Relaxed surfaces of V2WO8 (Cm)

Miller indices refer to the conventional cell with roughly a = 19.4 Å, b = 3.8 Å, c = 4.0 Å, beta = 90.1°. A slab's termination, or an adsorbate's site, needn't be the most stable one. Unless it was free, the lattice is the bulk crystal's, which may come from another functional.

A (001) slab (24 O, 6 V and 3 W atoms), relaxed in r2SCAN with the first 14 atoms held:
33
Lattice="3.6645 0 0 1.8323 9.4837 0 0 0 27.0016" pbc="T T F"
O 1.832 2.326 11.418
O 1.832 5.889 11.477
O 1.832 9.476 11.521
V 3.665 0.009 13.098
W 1.832 5.891 13.202
O 1.832 0.378 13.491
O 1.832 4.024 13.518
O 1.832 7.771 13.5
O 3.665 1.943 13.558
O 3.665 5.901 13.57
V 1.832 2.302 13.947
O 1.832 2.335 15.525
O 0 0.001 15.628
O 1.832 5.898 15.584
O 3.665 0.027 7.249
O 1.832 5.853 7.256
V 3.665 0.017 8.805
W 1.832 5.886 8.935
O 1.832 0.405 9.224
O 1.832 7.76 9.244
O 1.832 3.939 9.282
O 3.665 1.929 9.387
O 3.665 5.82 9.373
V 1.832 2.293 9.826
V 3.665 0.034 17.194
W 1.832 5.923 17.285
O 1.832 0.369 17.661
O 3.665 1.935 17.721
O 1.832 7.797 17.706
O 1.832 4.106 17.754
O 3.665 5.96 17.766
V 1.832 2.319 18.11
O 1.832 2.317 19.67

A (001) slab (24 O, 6 V and 3 W atoms), relaxed in r2SCAN with the first 11 atoms held:
33
Lattice="3.6645 0 0 1.8323 9.4837 0 0 0 25.4834" pbc="T T F"
O 1.832 2.326 11.477
O 1.832 5.889 11.536
O 1.832 9.476 11.58
V 3.665 0.009 13.158
W 1.832 5.891 13.262
O 1.832 0.378 13.55
O 3.665 1.943 13.618
O 1.832 4.024 13.578
O 3.665 5.901 13.629
O 1.832 7.771 13.559
V 1.832 2.302 14.006
O 1.674 5.932 7.32
O 5.463 9.47 7.264
O 2.307 3.466 8.78
V 5.467 9.463 8.824
W 1.668 5.974 9.001
O 1.781 0.317 9.288
O 1.166 4.071 9.409
O 1.589 7.792 9.363
O 3.635 1.74 9.515
O 3.437 5.944 9.466
V 1.75 2.139 9.882
O 1.832 2.353 15.753
O 1.832 5.869 15.79
O 1.832 9.4 15.84
V 1.832 9.472 17.412
V 1.832 2.312 17.48
W 1.832 5.896 17.494
O 3.664 1.932 17.806
O 1.832 0.364 17.903
O 1.832 7.724 17.929
O 1.832 3.974 17.979
O 3.664 5.838 17.988
